Relaxed structures from a DFT study of an adlayer of SiCl on Si-terminated tetragonal WSi2(112)

They can include metastable forms and reference structures, such as a clean host or a free molecule. Learned potentials proposed many of the starting structures, and made any amorphous part.

A slab (Cl13Si73W24), relaxed in rev-vdW-DF2 with the first 48 atoms held:
110
Lattice="12.8777 0 0 -3.2607 9.6582 0 0 0 27.5" pbc="T T F"
Si 3.079 3.092 6
Si 9.518 3.092 6
Si -0.154 6.311 6
Si 6.285 6.311 6
Si 3.051 9.531 6
Si 9.49 9.531 6
Si 5.51 2.3 6.67
Si 11.949 2.3 6.67
Si 2.276 5.519 6.67
Si 8.715 5.519 6.67
Si -0.957 8.739 6.67
Si 5.482 8.739 6.67
W 1.479 1.485 7.322
W 7.918 1.485 7.322
W 4.685 4.705 7.322
W 11.124 4.705 7.322
W 1.451 7.924 7.322
W 7.89 7.924 7.322
Si 3.887 0.671 7.973
Si 10.326 0.671 7.973
Si 0.654 3.89 7.973
Si 7.093 3.89 7.973
Si 3.86 7.109 7.973
Si 10.299 7.109 7.973
Si 3.085 3.098 8.643
Si 9.524 3.098 8.643
Si -0.148 6.317 8.643
Si 6.29 6.317 8.643
Si 3.057 9.537 8.643
Si 9.496 9.537 8.643
W 5.493 2.283 9.294
W 11.932 2.283 9.294
W 2.26 5.503 9.294
W 8.699 5.503 9.294
W -0.973 8.722 9.294
W 5.465 8.722 9.294
Si 1.462 1.468 9.946
Si 7.901 1.468 9.946
Si 4.668 4.688 9.946
Si 11.107 4.688 9.946
Si 1.435 7.907 9.946
Si 7.874 7.907 9.946
Si 3.893 0.676 10.616
Si 10.332 0.676 10.616
Si 0.66 3.896 10.616
Si 7.099 3.896 10.616
Si 3.866 7.115 10.616
Si 10.304 7.115 10.616
W -0.16 6.294 11.237
W 6.274 6.302 11.237
W 3.073 3.084 11.262
W 9.512 3.088 11.253
W 3.045 9.521 11.283
W 9.485 9.531 11.335
Si 2.267 5.515 11.922
Si 8.701 5.545 11.917
Si -0.944 8.725 11.95
Si 5.497 2.299 11.976
Si 11.937 2.302 11.966
Si 5.495 8.718 11.951
Si 1.48 1.433 12.642
Si 7.901 1.43 12.64
Si 4.675 4.666 12.681
Si 11.116 4.693 12.671
Si 1.436 7.883 12.679
Si 7.858 7.907 12.701
W 3.897 7.137 13.214
W 10.341 7.144 13.211
W 3.954 0.683 13.266
W 10.353 0.716 13.265
W 0.685 3.943 13.262
W 7.127 3.986 13.257
Si 9.439 3.057 13.718
Si 2.992 2.931 13.794
Si -0.167 6.391 13.758
Si 6.266 6.377 13.776
Si 3.04 9.421 13.868
Si 9.473 9.457 13.963
Si 2.804 5.113 14.598
Si 9.163 5.219 14.613
Si 6.309 2.024 14.7
Si -0.42 2.061 14.668
Si -0.673 8.728 14.829
Si 5.644 8.753 14.814
Si 9.024 7.476 15.444
Si 2.693 7.34 15.479
Si 10.016 1.706 15.647
Si -0.186 4.742 15.57
Si 6.382 4.716 15.675
Si 3.97 1.568 15.775
Si 7.862 0.883 16.247
Si 4.199 3.938 16.246
Si 10.477 4.042 16.228
Si 0.469 7.044 16.176
Si 6.805 7.111 16.194
Si 2.052 0.502 16.813
Si 0.037 1.679 17.102
Cl 11.137 0.309 17.241
Cl 5.145 0.39 17.193
Cl 1.08 3.877 17.162
Cl 3.827 7.288 17.237
Cl 10.181 7.504 17.216
Cl 7.366 3.834 17.346
Cl 8.04 0.743 18.325
Cl 4.03 4.062 18.321
Cl 10.41 4.344 18.28
Cl 0.57 6.948 18.261
Cl 6.899 7.125 18.29
Cl 2.451 0.145 18.819
Cl -0.231 2.054 19.156

A slab (Cl13Si73W24), relaxed in rev-vdW-DF2 with the first 48 atoms held:
110
Lattice="12.8777 0 0 -3.2607 9.6582 0 0 0 27.5" pbc="T T F"
Si 3.079 3.092 6
Si 9.518 3.092 6
Si -0.154 6.311 6
Si 6.285 6.311 6
Si 3.051 9.531 6
Si 9.49 9.531 6
Si 5.51 2.3 6.67
Si 11.949 2.3 6.67
Si 2.276 5.519 6.67
Si 8.715 5.519 6.67
Si -0.957 8.739 6.67
Si 5.482 8.739 6.67
W 1.479 1.485 7.322
W 7.918 1.485 7.322
W 4.685 4.705 7.322
W 11.124 4.705 7.322
W 1.451 7.924 7.322
W 7.89 7.924 7.322
Si 3.887 0.671 7.973
Si 10.326 0.671 7.973
Si 0.654 3.89 7.973
Si 7.093 3.89 7.973
Si 3.86 7.109 7.973
Si 10.299 7.109 7.973
Si 3.085 3.098 8.643
Si 9.524 3.098 8.643
Si -0.148 6.317 8.643
Si 6.29 6.317 8.643
Si 3.057 9.537 8.643
Si 9.496 9.537 8.643
W 5.493 2.283 9.294
W 11.932 2.283 9.294
W 2.26 5.503 9.294
W 8.699 5.503 9.294
W -0.973 8.722 9.294
W 5.465 8.722 9.294
Si 1.462 1.468 9.946
Si 7.901 1.468 9.946
Si 4.668 4.688 9.946
Si 11.107 4.688 9.946
Si 1.435 7.907 9.946
Si 7.874 7.907 9.946
Si 3.893 0.676 10.616
Si 10.332 0.676 10.616
Si 0.66 3.896 10.616
Si 7.099 3.896 10.616
Si 3.866 7.115 10.616
Si 10.304 7.115 10.616
W 6.276 6.303 11.237
W 3.08 3.083 11.257
W 9.506 3.087 11.265
W -0.151 6.297 11.336
W 3.046 9.523 11.263
W 9.484 9.531 11.336
Si 2.271 5.512 11.923
Si 8.695 5.539 11.915
Si 5.492 8.728 11.938
Si 5.494 2.303 11.971
Si 11.927 2.293 11.954
Si -0.94 8.72 11.952
Si 7.904 1.434 12.621
Si 1.476 1.459 12.614
Si 11.105 4.692 12.643
Si 4.663 4.664 12.704
Si 1.446 7.892 12.674
Si 7.853 7.908 12.682
W 3.941 0.686 13.232
W 0.697 3.897 13.209
W 10.332 7.148 13.208
W 3.917 7.15 13.199
W 10.345 0.706 13.274
W 7.114 3.979 13.263
Si 2.998 2.948 13.809
Si 9.426 3.07 13.751
Si 6.27 6.37 13.766
Si 3.041 9.447 13.811
Si -0.244 6.356 14.02
Si 9.456 9.443 13.956
Si 2.735 5.171 14.565
Si 9.053 5.258 14.586
Si -0.5 2.034 14.659
Si 6.375 1.994 14.736
Si 5.673 8.705 14.823
Si -0.879 8.978 14.758
Si -0.494 4.466 15.39
Si 9.019 7.491 15.446
Si 2.89 7.396 15.466
Si 9.929 1.712 15.642
Si 6.362 4.71 15.682
Si 4.056 1.628 15.751
Si 0.649 7.576 15.93
Si 4.142 4.004 16.189
Si 10.236 4.018 16.233
Si 6.826 7.072 16.211
Si 7.884 0.764 16.282
Si 2.087 0.647 16.787
Cl 0.937 4.173 16.935
Si 0 1.659 17.076
Cl 10.251 7.433 17.137
Cl 5.161 0.487 17.286
Cl 3.841 7.251 17.311
Cl 11.323 0.218 17.393
Cl 7.258 3.753 17.371
Cl 0.457 7.018 17.915
Cl 3.838 4.045 18.257
Cl 10.31 4.341 18.279
Cl 6.948 7.068 18.307
Cl 8.112 0.65 18.358
Cl 2.401 0.149 18.78
Cl -0.11 2.311 19.063

A slab (Cl13Si73W24), relaxed in rev-vdW-DF2 with the first 48 atoms held:
110
Lattice="12.8777 0 0 -3.2607 9.6582 0 0 0 27.5" pbc="T T F"
Si 3.079 3.092 6
Si 9.518 3.092 6
Si -0.154 6.311 6
Si 6.285 6.311 6
Si 3.051 9.531 6
Si 9.49 9.531 6
Si 5.51 2.3 6.67
Si 11.949 2.3 6.67
Si 2.276 5.519 6.67
Si 8.715 5.519 6.67
Si -0.957 8.739 6.67
Si 5.482 8.739 6.67
W 1.479 1.485 7.322
W 7.918 1.485 7.322
W 4.685 4.705 7.322
W 11.124 4.705 7.322
W 1.451 7.924 7.322
W 7.89 7.924 7.322
Si 3.887 0.671 7.973
Si 10.326 0.671 7.973
Si 0.654 3.89 7.973
Si 7.093 3.89 7.973
Si 3.86 7.109 7.973
Si 10.299 7.109 7.973
Si 3.085 3.098 8.643
Si 9.524 3.098 8.643
Si -0.148 6.317 8.643
Si 6.29 6.317 8.643
Si 3.057 9.537 8.643
Si 9.496 9.537 8.643
W 5.493 2.283 9.294
W 11.932 2.283 9.294
W 2.26 5.503 9.294
W 8.699 5.503 9.294
W -0.973 8.722 9.294
W 5.465 8.722 9.294
Si 1.462 1.468 9.946
Si 7.901 1.468 9.946
Si 4.668 4.688 9.946
Si 11.107 4.688 9.946
Si 1.435 7.907 9.946
Si 7.874 7.907 9.946
Si 3.893 0.676 10.616
Si 10.332 0.676 10.616
Si 0.66 3.896 10.616
Si 7.099 3.896 10.616
Si 3.866 7.115 10.616
Si 10.304 7.115 10.616
W 3.079 3.09 11.236
W 3.038 9.528 11.233
W 9.514 3.08 11.296
W -0.157 6.319 11.282
W 6.275 6.294 11.252
W 9.491 9.528 11.347
Si 5.491 2.292 11.929
Si 11.938 2.287 11.95
Si 8.711 5.481 11.933
Si 5.468 8.737 11.922
Si 2.286 5.489 11.969
Si -0.996 8.75 11.978
Si 1.504 1.552 12.569
Si 1.446 7.944 12.624
Si 7.873 7.887 12.623
Si 7.909 1.488 12.703
Si 4.604 4.674 12.677
Si 11.091 4.672 12.661
W 10.361 0.685 13.224
W 0.661 3.952 13.233
W 10.321 7.085 13.25
W 3.899 7.166 13.246
W 3.886 0.766 13.287
W 7.177 3.894 13.27
Si 6.21 6.284 13.717
Si 2.985 9.524 13.701
Si -0.177 6.386 13.83
Si 9.564 3.053 13.908
Si 9.473 9.351 14.053
Si 4.988 2.885 14.431
Si 2.394 2.693 14.632
Si 8.324 5.799 14.642
Si 12.035 2.135 14.691
Si 2.241 5.736 14.724
Si -0.798 8.717 14.718
Si 5.118 9.238 14.656
Si -0.491 4.459 15.343
Si 7.455 8.95 15.346
Si 10.53 5.846 15.596
Si 4.863 0.271 15.685
Si 7.498 3.114 15.726
Si 4.682 6.5 15.673
Si 1.32 0.857 15.79
Si 3.793 4.274 16.05
Si 1.078 7.527 15.968
Si 7.135 0.825 16.27
Si 6.996 6.864 16.297
Si 9.502 3.962 16.788
Si 11.311 2.471 17.192
Cl -2.413 7.201 17.17
Cl 10.319 0.458 17.263
Cl 0.302 4.144 17.305
Cl 3.875 0.958 17.416
Cl 6.346 3.947 17.355
Cl 3.821 7.369 17.4
Cl 0.732 0.628 17.786
Cl 0.662 7.248 17.992
Cl 3.321 4.08 18.076
Cl 7.279 0.805 18.359
Cl 7.148 7.133 18.353
Cl 9.154 4.563 18.75
Cl 11.531 2.389 19.286

A slab (Cl14Si74W24), relaxed in rev-vdW-DF2 with the first 48 atoms held:
112
Lattice="12.8777 0 0 -3.2607 9.6582 0 0 0 27.5" pbc="T T F"
Si 3.079 3.092 6
Si 9.518 3.092 6
Si -0.154 6.311 6
Si 6.285 6.311 6
Si 3.051 9.531 6
Si 9.49 9.531 6
Si 5.51 2.3 6.67
Si 11.949 2.3 6.67
Si 2.276 5.519 6.67
Si 8.715 5.519 6.67
Si -0.957 8.739 6.67
Si 5.482 8.739 6.67
W 1.479 1.485 7.322
W 7.918 1.485 7.322
W 4.685 4.705 7.322
W 11.124 4.705 7.322
W 1.451 7.924 7.322
W 7.89 7.924 7.322
Si 3.887 0.671 7.973
Si 10.326 0.671 7.973
Si 0.654 3.89 7.973
Si 7.093 3.89 7.973
Si 3.86 7.109 7.973
Si 10.299 7.109 7.973
Si 3.085 3.098 8.643
Si 9.524 3.098 8.643
Si -0.148 6.317 8.643
Si 6.29 6.317 8.643
Si 3.057 9.537 8.643
Si 9.496 9.537 8.643
W 5.493 2.283 9.294
W 11.932 2.283 9.294
W 2.26 5.503 9.294
W 8.699 5.503 9.294
W -0.973 8.722 9.294
W 5.465 8.722 9.294
Si 1.462 1.468 9.946
Si 7.901 1.468 9.946
Si 4.668 4.688 9.946
Si 11.107 4.688 9.946
Si 1.435 7.907 9.946
Si 7.874 7.907 9.946
Si 3.893 0.676 10.616
Si 10.332 0.676 10.616
Si 0.66 3.896 10.616
Si 7.099 3.896 10.616
Si 3.866 7.115 10.616
Si 10.304 7.115 10.616
W 3.09 3.097 11.303
W 9.497 3.095 11.31
W -0.161 6.327 11.279
W 6.269 6.303 11.265
W 3.046 9.524 11.309
W 9.493 9.501 11.319
Si 11.94 2.318 11.903
Si 2.276 5.53 11.942
Si 8.724 5.489 11.932
Si -0.984 8.728 11.936
Si 5.463 8.724 11.94
Si 5.5 2.284 11.967
Si 1.464 1.502 12.466
Si 4.666 4.734 12.6
Si 7.868 7.878 12.637
Si 7.889 1.489 12.718
Si 11.077 4.648 12.749
Si 1.413 7.93 12.656
W 0.685 3.915 13.122
W 3.82 0.728 13.242
W 10.424 0.692 13.155
W 7.104 3.952 13.252
W 3.88 7.117 13.335
W 10.344 7.092 13.295
Si -0.18 6.204 13.809
Si 6.214 6.297 13.787
Si 9.672 2.981 13.908
Si 2.964 3.188 13.94
Si 2.979 9.424 13.855
Si 9.518 9.465 13.92
Si 5.195 2.852 14.497
Si 12.021 2.464 14.604
Si -0.759 8.62 14.563
Si 5.231 9.476 14.619
Si 2.015 5.79 14.738
Si 8.415 5.933 14.689
Si 1.512 1.367 14.993
Si 7.499 9.068 15.315
Si 8.116 3.419 15.58
Si 5.252 0.85 15.706
Si -1.847 6.42 15.698
Si 4.582 6.581 15.829
Si 7.543 1.212 16.346
Si 6.953 7.027 16.287
Si 0.509 6.826 16.514
Si 9.902 4.514 16.747
Si 1.895 0.022 16.964
Si 11.647 2.955 16.999
Cl 0.664 3.856 17.034
Cl 10.909 0.559 17.13
Si 0.859 9.091 17.191
Cl 3.736 7.924 17.257
Cl 10.162 7.958 17.345
Cl 3.531 2.947 17.355
Si 4.451 4.8 17.533
Cl 6.396 4.166 17.919
Cl 7.935 1.197 18.386
Cl 7.001 7.375 18.356
Cl 0.187 6.431 18.598
Cl 1.304 0.947 18.732
Cl 9.379 5.12 18.663
Cl 11.497 2.668 19.095
Cl 1.527 9.54 19.103
Cl 3.731 5.468 19.336

A slab (Cl14Si74W24), relaxed in rev-vdW-DF2 with the first 48 atoms held:
112
Lattice="12.8777 0 0 -3.2607 9.6582 0 0 0 27.5" pbc="T T F"
Si 3.079 3.092 6
Si 9.518 3.092 6
Si -0.154 6.311 6
Si 6.285 6.311 6
Si 3.051 9.531 6
Si 9.49 9.531 6
Si 5.51 2.3 6.67
Si 11.949 2.3 6.67
Si 2.276 5.519 6.67
Si 8.715 5.519 6.67
Si -0.957 8.739 6.67
Si 5.482 8.739 6.67
W 1.479 1.485 7.322
W 7.918 1.485 7.322
W 4.685 4.705 7.322
W 11.124 4.705 7.322
W 1.451 7.924 7.322
W 7.89 7.924 7.322
Si 3.887 0.671 7.973
Si 10.326 0.671 7.973
Si 0.654 3.89 7.973
Si 7.093 3.89 7.973
Si 3.86 7.109 7.973
Si 10.299 7.109 7.973
Si 3.085 3.098 8.643
Si 9.524 3.098 8.643
Si -0.148 6.317 8.643
Si 6.29 6.317 8.643
Si 3.057 9.537 8.643
Si 9.496 9.537 8.643
W 5.493 2.283 9.294
W 11.932 2.283 9.294
W 2.26 5.503 9.294
W 8.699 5.503 9.294
W -0.973 8.722 9.294
W 5.465 8.722 9.294
Si 1.462 1.468 9.946
Si 7.901 1.468 9.946
Si 4.668 4.688 9.946
Si 11.107 4.688 9.946
Si 1.435 7.907 9.946
Si 7.874 7.907 9.946
Si 3.893 0.676 10.616
Si 10.332 0.676 10.616
Si 0.66 3.896 10.616
Si 7.099 3.896 10.616
Si 3.866 7.115 10.616
Si 10.304 7.115 10.616
W 6.265 6.311 11.247
W 9.518 3.073 11.262
W -0.15 6.313 11.329
W 3.043 9.525 11.266
W 9.476 9.532 11.331
W 3.072 3.078 11.37
Si 5.485 2.282 11.948
Si 11.941 2.263 11.947
Si 8.671 5.516 11.949
Si -0.951 8.75 11.95
Si 5.489 8.726 11.935
Si 2.259 5.504 11.955
Si 11.107 4.682 12.498
Si 4.682 4.719 12.608
Si 1.465 7.933 12.63
Si 7.86 7.947 12.64
Si 1.435 1.457 12.672
Si 7.894 1.465 12.684
W 0.608 3.937 13.235
W 7.087 3.869 13.188
W 3.925 7.14 13.237
W 10.336 7.137 13.16
W 3.94 0.683 13.332
W 10.352 0.712 13.311
Si 9.425 3.068 13.749
Si 6.383 6.222 13.74
Si 3.041 9.514 13.748
Si -0.157 6.348 13.935
Si 9.544 9.471 13.969
Si 2.894 2.896 14.105
Si 2.337 5.562 14.588
Si 11.648 2.581 14.662
Si -0.904 8.695 14.699
Si 5.142 9.228 14.726
Si 5.393 2.729 14.772
Si 10.732 5.309 14.88
Si 8.514 6.705 14.907
Si 8.281 4.355 15.421
Si 1.033 2.688 15.577
Si 4.876 6.668 15.596
Si 1.552 9.608 15.716
Si 10.918 0.179 15.751
Si 4.002 4.415 15.857
Si 1.306 7.243 15.879
Si 10.289 3.562 16.442
Si 6.936 7.659 16.411
Si 0.1 0.825 16.746
Si 7.161 0.267 16.756
Cl 0.554 4.176 16.966
Si 6.244 2.372 17.079
Cl 10.115 7.013 17.148
Si -1.589 8.82 17.156
Cl 9.716 1.335 17.32
Cl 3.582 7.099 17.297
Cl 3.536 0.713 17.353
Cl 7.052 4.407 17.447
Cl 3.492 3.995 17.825
Cl 0.512 6.998 17.816
Cl 10.433 4.188 18.423
Cl 7.12 7.527 18.477
Cl -0.28 1.59 18.655
Cl 4.276 9.474 18.792
Cl 5.664 2.268 19.086
Cl -1.498 8.797 19.282
